Relaxed surfaces of Nd2Ru2SnC (Immm)

Miller indices refer to the conventional cell with roughly a = 4.4 Å, b = 6.7 Å, c = 8.8 Å. A slab's termination, or an adsorbate's site, needn't be the most stable one. Unless it was free, the lattice is the bulk crystal's, which may come from another functional.

A (001) slab with N added as an adsorbate (C4NNd8Ru8Sn4), relaxed in RPBE with the first 12 atoms held:
25
Lattice="4.4231 6.732 0 -4.4231 6.732 0 0 0 23.3735" pbc="T T F"
Nd 0 0 6.844
Nd 0 6.732 6.844
Sn 0 3.366 7.899
Sn 0 10.098 7.899
Ru -2.212 4.876 8.168
Ru 2.212 4.876 8.168
Ru -2.212 8.588 8.168
Ru 2.212 8.588 8.168
C -2.212 6.732 8.323
C 2.212 6.732 8.323
Nd 0 0 10.123
Nd 0 6.732 10.123
Nd -2.125 10.134 10.847
Nd 2.125 10.134 10.847
C 0 3.161 12.367
Ru 0 5.052 12.503
Ru 0 11.967 12.538
C 0 10.088 12.651
Ru 0 8.234 12.757
Sn -2.168 6.67 12.941
Sn 2.168 6.67 12.941
Ru 0 1.457 13.144
Nd -1.928 3.312 14.362
Nd 1.928 3.312 14.362
N 0 2.392 15.012

A (001) slab with N added as an adsorbate (C4NNd8Ru8Sn4), relaxed in RPBE with the first 12 atoms held:
25
Lattice="4.4231 6.732 0 -4.4231 6.732 0 0 0 23.3735" pbc="T T F"
Nd 0 0 6.844
Nd 0 6.732 6.844
Sn 0 3.366 7.899
Sn 0 10.098 7.899
Ru -2.212 4.876 8.168
Ru 2.212 4.876 8.168
Ru -2.212 8.588 8.168
Ru 2.212 8.588 8.168
C -2.212 6.732 8.323
C 2.212 6.732 8.323
Nd 0 0 10.123
Nd 0 6.732 10.123
Nd -2.171 3.366 10.912
Nd 2.172 3.366 10.912
C 0 10.098 12.436
Ru 0 1.514 12.645
C 0 3.366 12.581
Ru 0 5.218 12.645
Ru 0 8.229 12.59
Ru 0 11.967 12.59
Sn -2.211 6.732 12.958
Sn 2.212 6.732 12.958
Nd -1.758 10.098 14.518
Nd 1.76 10.098 14.517
N 0.001 10.098 15.693
